Relaxed surfaces of BiIn2GaS6 (P21/m)

Miller indices refer to the conventional cell with roughly a = 11.4 Å, b = 3.8 Å, c = 12.5 Å, beta = 116.7°. A slab's termination, or an adsorbate's site, needn't be the most stable one. Unless it was free, the lattice is the bulk crystal's, which may come from another functional.

A (10-1) slab (4 Bi, 4 Ga, 8 In and 24 S atoms), relaxed in r2SCAN+rVV10:
40
Lattice="3.7999 0 0 0 12.3302 0 0 0 35.079" pbc="T T F"
S 0.95 5.118 7.944
S 0.95 8.578 8.101
In 2.85 6.864 8.446
S 0.95 12.119 9.665
Ga 0.95 9.857 9.98
Bi 0.95 4.525 10.519
S 2.85 6.31 10.95
S 2.85 9.53 11.3
In 2.85 12.165 11.417
S 2.85 2.414 11.776
S 0.95 12.04 13.351
In 0.95 2.21 13.59
S 0.95 4.996 13.703
S 0.95 8.796 14.786
Ga 2.85 4.759 15.007
S 2.85 2.467 15.366
Bi 2.85 10.559 15.421
S 2.85 5.954 16.887
In 0.95 7.653 17.09
S 0.95 12.267 17.233
S 2.85 9.36 17.846
In 2.85 1.644 17.989
S 0.95 3.342 18.192
S 0.95 6.829 19.713
Bi 0.95 11.068 19.658
Ga 0.95 4.538 20.072
S 2.85 0.501 20.293
S 2.85 4.301 21.376
In 2.85 7.087 21.489
S 2.85 9.587 21.728
S 0.95 6.883 23.303
In 0.95 9.462 23.662
S 0.95 12.097 23.779
S 0.95 2.987 24.129
Bi 2.85 4.772 24.56
Ga 2.85 11.77 25.099
S 2.85 9.508 25.414
In 0.95 2.433 26.633
S 2.85 0.719 26.978
S 2.85 4.179 27.135

A (20-1) slab (4 Bi, 4 Ga, 8 In and 24 S atoms), relaxed in r2SCAN+rVV10 with the first 18 atoms held:
40
Lattice="3.7999 0 0 0 21.9244 0 0 0 23.5963" pbc="T T F"
Ga 2.85 9.941 9.407
S 2.85 1.444 9.867
S 2.85 15.312 9.994
In 0.95 13.421 10.141
S 0.95 4.734 10.362
S 2.85 19.522 10.448
S 2.85 11.81 10.642
Bi 0.95 17.677 10.675
S 2.85 8.046 10.773
S 0.95 13.878 12.823
Bi 2.85 4.248 12.921
S 0.95 10.114 12.954
S 0.95 2.402 13.149
S 2.85 17.19 13.235
In 2.85 8.504 13.455
S 0.95 6.613 13.602
S 0.95 20.481 13.73
Ga 0.95 11.983 14.189
S 0.95 2.957 7.158
S 0.95 21.168 7.229
Bi 2.85 15.352 7.435
S 0.95 13.508 7.508
S 2.85 6.312 7.617
S 0.95 17.737 7.856
In 2.85 19.689 7.982
S 0.95 9.61 8.144
Ga 0.95 1.189 8.563
In 2.85 3.969 8.597
In 0.95 7.039 9.138
In 2.85 14.885 14.458
In 0.95 17.955 15
Ga 2.85 20.736 15.034
S 2.85 12.314 15.453
In 0.95 2.235 15.614
S 2.85 4.187 15.74
S 0.95 15.613 15.979
S 2.85 8.416 16.089
Bi 0.95 6.572 16.161
S 2.85 0.757 16.368
S 2.85 18.968 16.438

A (30-1) slab (6 Bi, 6 Ga, 12 In and 36 S atoms), relaxed in r2SCAN+rVV10 with the first 20 atoms held:
60
Lattice="3.7999 0 0 0 33.3325 0 0 0 24.8823" pbc="T T F"
S 0.95 20.514 10.909
S 2.85 17.188 10.973
S 0.95 13.853 11.123
S 2.85 30.738 11.513
S 2.85 26.511 11.772
S 0.95 10.165 11.884
Bi 0.95 28.957 12.047
Ga 2.85 21.118 12.095
In 0.95 24.671 12.234
In 0.95 18.259 12.416
In 2.85 15.073 12.467
In 2.85 8.661 12.648
Bi 2.85 4.376 12.835
Ga 0.95 12.215 12.787
S 2.85 23.168 12.999
S 0.95 6.822 13.11
S 0.95 2.595 13.37
S 2.85 19.479 13.76
S 0.95 16.145 13.91
S 2.85 12.818 13.974
S 0.95 8.616 7.382
S 2.85 18.264 7.355
S 0.95 2.044 7.489
S 2.85 5.316 7.501
S 2.85 14.507 7.731
S 0.95 31.687 7.992
Bi 0.95 16.896 8.412
Ga 2.85 9.237 8.538
In 0.95 13.041 8.609
In 2.85 3.159 8.814
In 0.95 6.327 8.828
Ga 0.95 0.414 9.05
In 2.85 30.387 9.054
S 2.85 11.396 9.153
S 0.95 28.475 9.21
Bi 2.85 26.096 9.251
S 0.95 24.282 9.649
S 2.85 7.642 10.241
S 2.85 0.834 10.319
S 0.95 4.282 10.502
S 2.85 29.051 14.38
S 0.95 25.691 14.642
S 0.95 32.498 14.563
S 2.85 9.051 15.233
Bi 0.95 7.237 15.631
S 2.85 4.857 15.673
S 0.95 21.937 15.729
In 0.95 2.946 15.828
Ga 2.85 32.919 15.832
In 2.85 27.005 16.054
In 0.95 30.173 16.068
In 2.85 20.292 16.273
Ga 0.95 24.095 16.344
Bi 2.85 16.437 16.47
S 2.85 1.645 16.89
S 0.95 18.825 17.152
S 0.95 28.016 17.382
S 2.85 31.289 17.393
S 0.95 15.068 17.528
S 2.85 24.716 17.5

A (100) slab (8 Bi, 8 Ga, 16 In and 48 S atoms), relaxed in r2SCAN+rVV10 with the first 46 atoms held:
80
Lattice="7.5997 0 0 0 12.2828 0 0 0 34.4262" pbc="T T F"
Ga 2.85 0.525 11.963
Ga 6.65 0.525 11.963
S 2.85 8.722 12.069
S 6.65 8.722 12.069
S 2.85 2.752 12.211
S 6.65 2.752 12.211
In 0.95 10.176 13.125
In 4.75 10.176 13.125
S 0.95 5.586 13.211
S 4.75 5.586 13.211
S 2.85 11.743 14.042
S 6.65 11.743 14.042
In 2.85 7.152 14.128
In 6.65 7.152 14.128
S 0.95 2.294 15.041
S 4.75 2.294 15.041
S 0.95 8.607 15.183
S 4.75 8.607 15.183
Ga 0.95 4.521 15.29
Ga 4.75 4.521 15.29
In 2.85 1.089 16.221
In 6.65 1.089 16.221
S 2.85 5.452 16.241
S 6.65 5.452 16.241
S 0.95 11.755 17.213
S 4.75 11.755 17.213
Bi 2.85 9.339 17.683
Bi 6.65 9.339 17.683
S 2.85 2.292 18.509
S 6.65 2.292 18.509
S 0.95 7.8 18.726
S 4.75 7.8 18.726
Bi 0.95 0.753 19.552
Bi 4.75 0.753 19.552
S 2.85 10.62 20.022
S 6.65 10.62 20.022
S 0.95 4.64 20.995
S 4.75 4.64 20.995
In 0.95 9.003 21.014
In 4.75 9.003 21.014
Ga 2.85 5.571 21.946
Ga 6.65 5.571 21.946
S 2.85 1.485 22.052
S 6.65 1.485 22.052
S 2.85 7.797 22.194
S 6.65 7.797 22.194
S 4.75 6.439 7.138
Bi 2.874 4.491 7.802
Bi 6.626 4.491 7.802
S 2.764 9.363 8.157
S 6.736 9.363 8.157
S 4.75 2.874 8.597
S 0.95 2.728 8.77
Bi 4.75 8.051 9.203
Bi 0.95 8.4 9.604
S 2.803 5.608 10.084
S 6.696 5.608 10.084
In 0.95 3.907 10.996
S 0.95 11.878 11.009
S 4.75 11.886 11.004
In 4.75 4.002 11.078
In 4.75 2.848 23.097
In 0.95 2.868 23.143
S 0.95 10.743 23.145
S 4.75 10.558 23.269
S 2.886 4.518 24.031
S 6.614 4.518 24.031
In 2.858 0.005 24.235
In 6.642 0.005 24.235
S 0.95 7.49 24.707
S 0.95 1.409 25.212
S 4.75 1.408 25.197
Ga 0.95 9.682 25.177
Ga 4.75 9.56 25.346
In 2.597 6.122 25.978
In 6.903 6.122 25.978
S 4.75 7.367 26.273
S 2.828 10.46 26.261
S 6.672 10.46 26.261
S 0.95 5.255 27.546
